Relaxed surfaces of K2Mo2O7 (P-1)

Miller indices refer to the conventional cell with roughly a = 7.0 Å, b = 7.2 Å, c = 7.5 Å, alpha = 82.2°, beta = 68.5°, gamma = 85.8°. A slab's termination, or an adsorbate's site, needn't be the most stable one. Unless it was free, the lattice is the bulk crystal's, which may come from another functional.

A (001) slab (8 K, 8 Mo and 28 O atoms), relaxed in PBEsol:
44
Lattice="6.9652 0 0 0.6145 7.2035 0 0 0 29.2135" pbc="T T F"
O 5.068 5.069 7.76
K 2.663 6.206 8.365
O 0.8 4.288 8.481
Mo 6.076 4.337 8.961
O 5.427 2.641 9.262
O 0.171 0.487 9.691
K 2.552 2.69 10.032
O 4.135 0.511 10.166
O 5.944 5.276 10.451
Mo 6.087 1.406 10.718
O 3.246 5.445 10.851
O 0.242 2.539 11.438
Mo 4.432 6.552 11.53
O 4.516 2.725 11.764
O 5.715 0.257 12.094
K 0.914 5.273 12.244
O 2.889 0.279 12.659
O 5.091 5.263 12.984
Mo 4.33 3.606 13.268
O 2.605 3.652 13.589
K 0.966 1.612 14.163
O 5.223 2.693 14.462
O 1.139 6.097 14.751
K 5.396 7.178 15.05
O 3.757 5.138 15.624
Mo 2.033 5.184 15.945
O 1.271 3.527 16.23
O 2.859 1.309 16.555
K 5.449 3.517 16.97
O 6.998 1.33 17.12
O 1.846 6.065 17.449
Mo 1.93 2.238 17.683
O 6.121 6.252 17.776
O 3.117 3.346 18.363
Mo 6.626 0.182 18.496
O 0.419 3.515 18.763
O 1.613 1.076 19.047
K 3.811 6.1 19.182
O 5.577 1.101 19.523
O 0.936 6.149 19.951
Mo 7.252 4.454 20.253
O 5.563 4.503 20.732
K 3.699 2.585 20.848
O 1.295 3.721 21.454

A (012) slab (16 K, 16 Mo and 56 O atoms), relaxed in PBEsol:
88
Lattice="6.9652 0 0 -1.6451 15.2801 0 0 0 28.6103" pbc="T T F"
O 4.928 0.467 7.521
O 3.542 3.316 8.134
O 0.804 5.898 8.273
O 5.755 11.003 8.628
O 4.847 5.662 8.659
O 6.02 8.055 8.794
O 1.406 9.837 8.912
K 3.051 7.534 9.133
Mo 4.551 0.625 9.176
K 1.179 2.764 9.22
Mo -0.291 9.689 9.314
O 2.805 0.469 9.374
Mo 4.479 4.023 9.397
Mo -0.296 6.255 9.538
K -0.606 13.695 9.522
K 3.214 11.747 9.643
O 5.322 2.259 9.778
O 3.732 14.546 9.958
O 6.357 4.565 10.254
O 3.368 4.264 10.705
O 0.76 6.986 10.733
O 4.994 6.964 11.046
O -0.452 9.835 11.065
O 1.222 12.404 11.361
O 3.777 9.908 11.516
O 1.114 2.168 11.874
O 5.381 12.159 11.881
O -0.315 14.534 12.054
O 3.727 0.996 12.229
Mo 2.025 0.864 12.591
K 1.521 4.899 12.649
K 1.483 8.959 12.584
Mo 5.027 10.5 12.579
K 3.807 14.243 12.649
K 5.418 3.009 12.724
Mo 4.877 7.075 12.788
Mo 0.325 12.703 12.82
O 3.157 6.957 13.137
O 5.66 8.692 13.246
O 5.795 5.717 13.399
O 0.024 11.056 13.514
O 1.514 13.391 13.901
O 4.188 10.85 14.054
O 1.828 0.963 14.343
O -1.202 13.401 14.267
O 3.403 3.514 14.556
O 6.077 0.973 14.709
O 0.602 3.308 15.097
O 1.796 8.647 15.211
O 1.931 5.672 15.364
O 4.434 7.407 15.473
Mo 0.302 1.661 15.79
Mo 2.715 7.289 15.822
K 2.173 11.355 15.886
K 3.785 0.121 15.961
Mo 2.564 3.864 16.031
K 6.108 5.405 16.026
K -0.895 9.465 15.962
Mo -1.399 13.5 16.019
O 3.865 13.368 16.381
O -0.704 15.11 16.557
O 2.21 2.205 16.729
O -0.488 12.196 16.737
O 3.814 4.456 17.095
O 6.369 1.96 17.25
O 1.078 4.529 17.545
O 2.598 7.4 17.564
O -0.134 7.378 17.877
O 4.224 10.1 17.905
O 1.234 9.799 18.357
O 2.214 15.098 18.652
O 2.27 12.105 18.832
K 4.378 2.617 18.968
K 1.232 0.669 19.088
Mo 0.923 8.109 19.073
Mo 3.113 10.341 19.213
O 4.787 13.895 19.236
Mo 0.917 4.675 19.296
K -0.553 11.6 19.39
Mo 3.04 13.739 19.434
K 4.54 6.83 19.477
O 6.186 4.527 19.698
O 1.572 6.309 19.816
O 1.837 3.361 19.982
O 2.744 8.702 19.952
O -0.178 8.466 20.338
O 4.049 11.048 20.476
O 2.663 13.897 21.089

A (1-10) slab (12 K, 12 Mo and 42 O atoms), relaxed in PBEsol:
66
Lattice="7.5529 0 0 -3.641 9.8023 0 0 0 30.2617" pbc="T T F"
O -0.97 3.049 7.915
O 1.801 3.103 7.985
K 4.223 2.386 8.5
O 1.974 9.524 8.82
Mo 0.385 3.345 8.94
O 0.325 5.104 9.568
O 0.343 7.565 10.037
K -2.727 9.416 10.097
O 2.93 4.962 10.199
O 0.477 2.177 10.296
Mo 1.226 9.163 10.323
O 3.563 0.529 10.402
Mo 1.667 6.075 10.65
O 5.626 3.307 10.79
O 2.689 7.596 10.812
K -2.069 5.877 11.053
O 6.25 0.358 11.397
Mo 6.181 2.13 11.964
K 2.51 2.843 12.066
O 1.2 5.63 12.253
O 0.679 8.707 12.498
O -2.043 8.254 12.562
O -0.049 2.637 12.994
O 4.817 2.04 13.079
O 4.697 5.095 13.536
K 3.035 8.089 13.472
Mo -0.697 8.723 13.584
O 2.819 0.663 14.158
O 2.923 3.281 14.708
K 0.094 4.888 14.656
O -0.297 7.547 14.834
O 5.49 0.356 15.086
Mo 3.919 4.768 15.052
Mo 4.303 1.632 15.209
O 2.732 6.044 15.176
O -2.675 8.656 15.428
K 0.575 1.512 15.606
O 5.299 3.119 15.554
O 5.403 5.737 16.103
O 3.525 1.305 16.725
Mo -2.275 7.479 16.677
K 1.546 8.113 16.789
O 3.405 4.36 17.183
O 0.718 3.763 17.268
O -0.929 7.948 17.7
O 3.902 7.496 17.764
O 7.022 0.77 18.009
K 5.712 3.557 18.196
Mo 2.041 4.27 18.298
O 1.972 6.042 18.865
K 2.738 0.523 19.209
O 1.892 8.606 19.45
O 2.596 3.093 19.472
Mo 6.555 0.325 19.611
O 4.659 5.871 19.86
Mo 3.355 7.04 19.939
O 0.192 4.223 19.966
O 5.292 1.438 20.062
K -0.245 6.787 20.164
O 4.238 8.638 20.225
O 0.344 1.296 20.694
Mo 0.284 3.055 21.322
O 2.607 6.679 21.442
K 3.999 4.015 21.762
O -1.132 3.298 22.277
O 1.639 3.351 22.346

A (100) slab (8 K, 8 Mo and 28 O atoms), relaxed in PBEsol:
44
Lattice="7.2296 0 0 1.0349 7.4816 0 0 0 27.7002" pbc="T T F"
O 1.231 5.798 7.646
O 5.639 4.041 8.178
O 2.955 3.322 8.368
O 5.505 1.416 8.816
Mo 2.163 4.979 8.845
K 1.101 1.114 8.91
Mo 4.722 2.94 9.122
K 6.151 6.354 9.295
O 3.411 6.094 9.365
O 1.107 4.694 10.201
O 3.259 1.536 10.456
O 4.951 3.52 10.785
O 0.122 0.629 11.356
K 3.624 5.685 12.023
O 6.337 6.44 12.041
Mo 3.539 1.858 12.177
K 7.158 3.669 12.362
Mo 6.483 0.044 12.732
O 2.777 3.323 12.744
O 5.256 1.661 12.832
O 2.667 0.597 13.021
O 1.487 6.414 13.548
O 0.289 1.367 14.153
O 6.338 7.184 14.679
O 3.75 6.12 14.868
Mo 1.487 0.256 14.968
O 6.229 4.458 14.956
K 1.848 4.113 15.338
Mo 5.466 5.923 15.523
O 2.668 1.341 15.659
K 5.381 2.096 15.678
O 1.654 7.153 16.344
O 4.055 4.261 16.915
O 5.746 6.246 17.244
O 0.669 3.087 17.5
O 5.595 1.687 18.336
K 2.854 1.428 18.405
Mo 4.283 4.841 18.578
K 7.904 6.667 18.79
Mo 6.843 2.802 18.855
O 3.5 6.366 18.884
O 6.051 4.459 19.332
O 3.366 3.74 19.523
O 0.545 1.983 20.054
